Relaxed structures from a DFT study of an O vacancy holding one H in amorphous InGaZnO4 of low density (4.75 g/cm³)

They can include metastable forms and reference structures, such as a clean host or a free molecule. Learned potentials proposed many of the starting structures, and made any amorphous part.

A periodic cell (Ga24HIn24O95Zn24, charge +1), relaxed in r2SCAN:
168
Lattice="13.8357 0 0 0 13.8357 0 0 0 13.8357" pbc="T T T"
O 8.529 8.614 0.146
O 6.846 5.165 0.19
O 5.294 11.398 0.236
O 13.298 10.322 0.281
In 2.865 7.367 0.39
O 11.764 7.978 0.582
Zn 1.42 10.556 0.565
O 10.217 11.323 0.638
O 3.073 9.521 0.67
Zn 8.626 4.694 0.818
O 0.842 7.571 0.757
Ga 8.621 10.362 0.936
O 9.741 6.178 1.237
In 11.517 9.905 1.329
O 8.759 2.896 1.483
Zn 8.007 13.453 1.56
Zn 5.774 5.582 1.67
O 13.25 5.471 1.756
O 4.161 6.745 1.836
Zn 8.514 7.618 1.942
Zn 11.545 6.334 1.952
O 7.609 11.478 1.988
Ga 5.781 11.809 1.952
O 6.039 13.631 2.071
O 9.569 9.304 2.438
O 1.281 10.879 2.543
Zn 0.619 6.765 2.566
O 7.056 6.701 2.7
O 4.72 4.41 2.996
O 8.755 0.441 3.175
Ga 8.433 2.303 3.15
O 4.635 11.27 3.246
O 12.06 10.473 3.27
O 6.633 2.329 3.497
Ga 3.833 5.958 3.479
Ga 13.808 10.051 3.52
Ga 2.841 11.013 3.516
Ga 5.937 0.626 3.672
O 11.208 6.808 3.815
O 0.172 8.229 3.77
O 2.1 6.296 4.03
O 4.393 1.373 4.314
Ga 5.064 3.173 4.321
In 10.235 10.119 4.266
Ga 6.598 7.025 4.433
O 3.151 9.402 4.38
O 9.155 3.141 4.706
Ga 8.582 13.299 4.739
Zn 9.68 6.952 4.821
O 6.558 8.81 4.752
Zn 4.969 9.881 4.772
O 2.39 12.354 4.758
O 4.91 6.445 4.944
Zn 12.683 7.176 4.878
O 8.841 11.493 5.02
O 6.778 13.554 5.109
Zn 3.31 0.138 5.284
O 8.061 6.112 5.271
In 1.769 8.246 5.347
O 0.405 10.284 5.354
O 1.679 1.295 5.541
O 3.544 3.798 5.548
O 12.454 2.263 5.641
Ga 8.034 4.298 5.635
O 9.305 8.765 5.603
O 9.986 0.219 5.696
O 6.266 3.851 5.71
Zn 1.842 5.349 5.719
O 13.311 13.137 5.659
Zn 10.451 2.118 5.753
Ga 0.977 11.995 5.834
Ga 13.784 1.065 6.021
O 0.335 6.744 6.129
In 7.608 10.008 6.079
O 11.249 10.707 6.226
O 5.792 10.934 6.254
In 11.341 12.718 6.368
Ga 2.428 2.666 6.488
Zn 12.953 3.9 6.501
O 11.782 8.096 6.455
Ga 5.996 12.722 6.635
In 4.926 5.126 6.719
Zn 12.911 9.766 6.662
O 1.022 3.931 6.877
O 4.402 13.565 6.903
O 11.628 5.165 6.963
O 2.494 8.819 7.241
O 2.977 5.806 7.344
O 8.55 4.344 7.466
In 10.255 9.084 7.508
O 1.172 11.829 7.631
O 10.516 2.533 7.745
O 5.599 6.894 7.767
In 12.8 6.868 7.806
O 13.783 1.2 7.933
O 7.309 12.715 7.901
O 2.979 1.923 8.054
Ga 10.373 4.34 8.058
O 8.199 9.256 8.15
Zn 11.932 1.492 8.185
O 11.664 13.397 8.312
O 5.285 3.809 8.416
In 3.651 7.565 8.351
O 13.487 9.175 8.404
Zn 1.474 10.018 8.386
In 7.261 3.293 8.72
In 1.618 5.022 8.793
In 3.667 13.737 8.816
In 0.296 13.235 8.906
In 6.898 7.821 9.027
O 13.533 5.511 9.2
O 10.779 10.306 9.15
O 3.865 11.609 9.232
Ga 3.94 2.896 9.279
O 11.548 7.614 9.399
Ga 7.677 13.362 9.516
O 7.512 1.44 9.617
O 10.537 4.92 9.767
Ga 12.269 9.297 9.841
O 2.42 6.739 9.91
O 4.945 8.531 9.861
In 11.157 12.254 9.946
Ga 4.978 10.439 10.015
Zn 8.64 10.406 9.997
O 2.016 13.453 10.049
O 4.62 1.417 10.138
O 2.724 3.935 10.159
O 13.254 11.865 10.15
O 1.827 9.676 10.274
O 9.08 12.418 10.32
O 7.385 4.438 10.422
O 6.723 10.619 10.447
In 12.252 6.102 10.791
O 7.575 7.271 10.874
Ga 6.221 1.351 11.045
In 8.967 5.61 10.956
In 2.395 11.603 10.984
O 6.484 13.377 11.019
Ga 1.699 8.016 11.057
H 9.121 9.361 11.189
Zn 2.986 5.239 11.555
O 4.87 5.789 11.605
Ga 4.922 7.608 11.599
O 12.431 9.593 11.605
O 0.148 7.261 11.799
O 4.285 10.91 11.752
O 11.441 12.678 11.987
O 10.508 6.413 12.061
In 6.333 4.447 12.223
O 3.196 8.049 12.217
Zn 7.739 8.922 12.187
In 13.148 11.464 12.283
In 6.303 11.799 12.277
O 12.691 4.734 12.409
O 6.545 2.387 12.481
O 1.335 11.657 12.741
O 9.181 3.911 12.76
Zn 10.933 4.428 12.84
O 5.775 8.75 12.753
In 9.598 12.509 12.82
O 8.068 11.064 12.978
Zn 13.223 8.505 13.175
O 2.248 5.471 13.265
Ga 4.401 9.915 13.367
Zn 8.338 2.158 13.514
Zn 10.093 7.501 13.55
O 8.545 0.231 13.654
In 0.234 5.671 13.65

A periodic cell (Ga24HIn24O95Zn24, charge +1), relaxed in HSE06:
168
Lattice="13.8357 0 0 0 13.8357 0 0 0 13.8357" pbc="T T T"
O 8.541 8.605 0.107
O 6.892 5.171 0.221
O 5.298 11.391 0.223
O 13.296 10.316 0.26
In 2.857 7.351 0.385
O 11.764 7.972 0.572
O 3.054 9.507 0.618
Zn 1.419 10.59 0.557
O 10.211 11.305 0.647
Zn 8.675 4.64 0.83
O 0.848 7.521 0.763
Ga 8.618 10.337 0.928
O 9.741 6.167 1.253
In 11.518 9.889 1.3
O 8.77 2.864 1.545
Zn 8.008 13.422 1.602
Zn 5.771 5.572 1.672
O 13.248 5.448 1.765
O 4.134 6.719 1.831
Zn 8.483 7.593 1.893
Ga 5.766 11.793 1.945
Zn 11.537 6.306 1.982
O 7.587 11.439 1.973
O 6.037 13.606 2.095
O 9.557 9.295 2.413
O 1.265 10.873 2.542
Zn 0.619 6.748 2.577
O 7.026 6.725 2.704
O 4.706 4.395 3
O 8.745 0.43 3.208
Ga 8.425 2.291 3.195
O 12.046 10.449 3.238
O 4.605 11.243 3.217
O 6.625 2.316 3.528
Ga 3.823 5.941 3.48
Ga 13.793 10.041 3.515
Ga 2.816 11.019 3.521
Ga 5.926 0.621 3.68
O 11.207 6.772 3.845
O 0.157 8.224 3.777
O 2.098 6.294 4.05
In 10.212 10.146 4.209
O 4.381 1.366 4.309
Ga 5.054 3.167 4.329
Ga 6.582 7.017 4.438
O 3.112 9.419 4.398
O 9.141 3.135 4.741
Zn 9.671 6.96 4.834
O 6.513 8.795 4.778
Zn 4.938 9.886 4.773
O 2.363 12.357 4.757
Ga 8.569 13.308 4.771
O 4.902 6.422 4.941
Zn 12.664 7.189 4.909
O 8.829 11.497 4.994
O 6.765 13.559 5.125
Zn 3.287 0.145 5.284
O 8.051 6.107 5.27
In 1.745 8.249 5.347
O 0.372 10.289 5.345
O 9.296 8.801 5.548
O 1.671 1.308 5.568
O 12.465 2.267 5.614
O 3.552 3.789 5.564
O 9.987 0.207 5.711
Zn 10.467 2.109 5.749
O 6.257 3.862 5.715
Ga 8.023 4.298 5.657
Zn 1.834 5.362 5.745
O 13.307 13.146 5.654
Ga 0.957 11.989 5.833
Ga 13.776 1.07 6.024
In 7.587 10.035 6.011
O 0.322 6.771 6.154
O 11.25 10.728 6.184
O 5.787 10.958 6.235
In 11.357 12.728 6.365
Ga 2.426 2.678 6.505
Zn 12.965 3.897 6.481
O 11.741 8.097 6.506
Ga 5.969 12.739 6.646
In 4.925 5.119 6.725
Zn 12.9 9.758 6.672
O 1.027 3.936 6.891
O 4.366 13.558 6.915
O 11.647 5.166 6.951
O 2.479 8.814 7.234
O 2.986 5.786 7.36
In 10.224 9.187 7.431
O 8.561 4.347 7.482
O 1.125 11.809 7.628
O 10.545 2.538 7.734
O 5.574 6.916 7.746
In 12.779 6.859 7.83
O 13.755 1.174 7.935
O 7.262 12.772 7.919
Ga 10.396 4.334 8.031
O 3.001 1.948 8.065
O 8.178 9.33 8.078
Zn 11.904 1.452 8.236
In 3.635 7.564 8.33
O 11.621 13.373 8.311
O 13.472 9.16 8.411
Zn 1.458 9.999 8.401
O 5.325 3.831 8.452
In 7.296 3.342 8.785
In 1.64 5.027 8.822
In 3.674 13.756 8.831
In 6.852 7.929 8.936
In 0.313 13.235 8.909
O 10.799 10.288 9.118
O 13.559 5.505 9.196
Ga 3.971 2.907 9.286
O 3.866 11.636 9.256
O 11.591 7.559 9.476
Ga 7.682 13.411 9.518
O 7.509 1.479 9.643
O 10.574 4.925 9.729
O 4.927 8.543 9.845
Ga 12.252 9.262 9.842
O 2.427 6.762 9.883
In 11.155 12.23 9.946
Ga 4.951 10.444 10.034
Zn 8.61 10.457 9.966
O 2.021 13.455 10.042
O 4.628 1.415 10.14
O 2.761 3.949 10.169
O 13.245 11.918 10.163
O 1.828 9.689 10.296
O 9.084 12.433 10.265
O 7.512 4.509 10.454
O 6.698 10.62 10.456
In 9.035 5.83 10.744
O 7.635 7.383 10.721
In 12.323 6.076 10.819
In 2.391 11.619 10.995
O 6.515 13.395 11.045
Ga 6.216 1.361 11.07
Ga 1.712 8.01 11.05
H 9.148 9.427 11.158
Zn 3.071 5.185 11.614
O 4.948 5.774 11.627
Ga 4.919 7.593 11.58
O 12.444 9.607 11.589
O 0.17 7.259 11.805
O 4.271 10.92 11.76
O 11.42 12.647 11.985
O 10.507 6.353 12.052
In 6.476 4.463 12.243
O 3.201 7.993 12.211
Zn 7.743 8.982 12.16
In 13.146 11.464 12.273
In 6.301 11.81 12.275
O 12.709 4.716 12.41
O 6.549 2.406 12.481
O 5.772 8.749 12.718
O 1.32 11.696 12.735
O 9.217 3.773 12.848
Zn 10.928 4.353 12.76
In 9.61 12.495 12.853
O 8.065 11.073 12.969
Zn 13.223 8.494 13.166
O 2.249 5.44 13.28
Ga 4.409 9.907 13.357
Zn 8.404 2.105 13.556
Zn 10.103 7.444 13.555
O 8.558 0.188 13.694
In 0.245 5.623 13.679
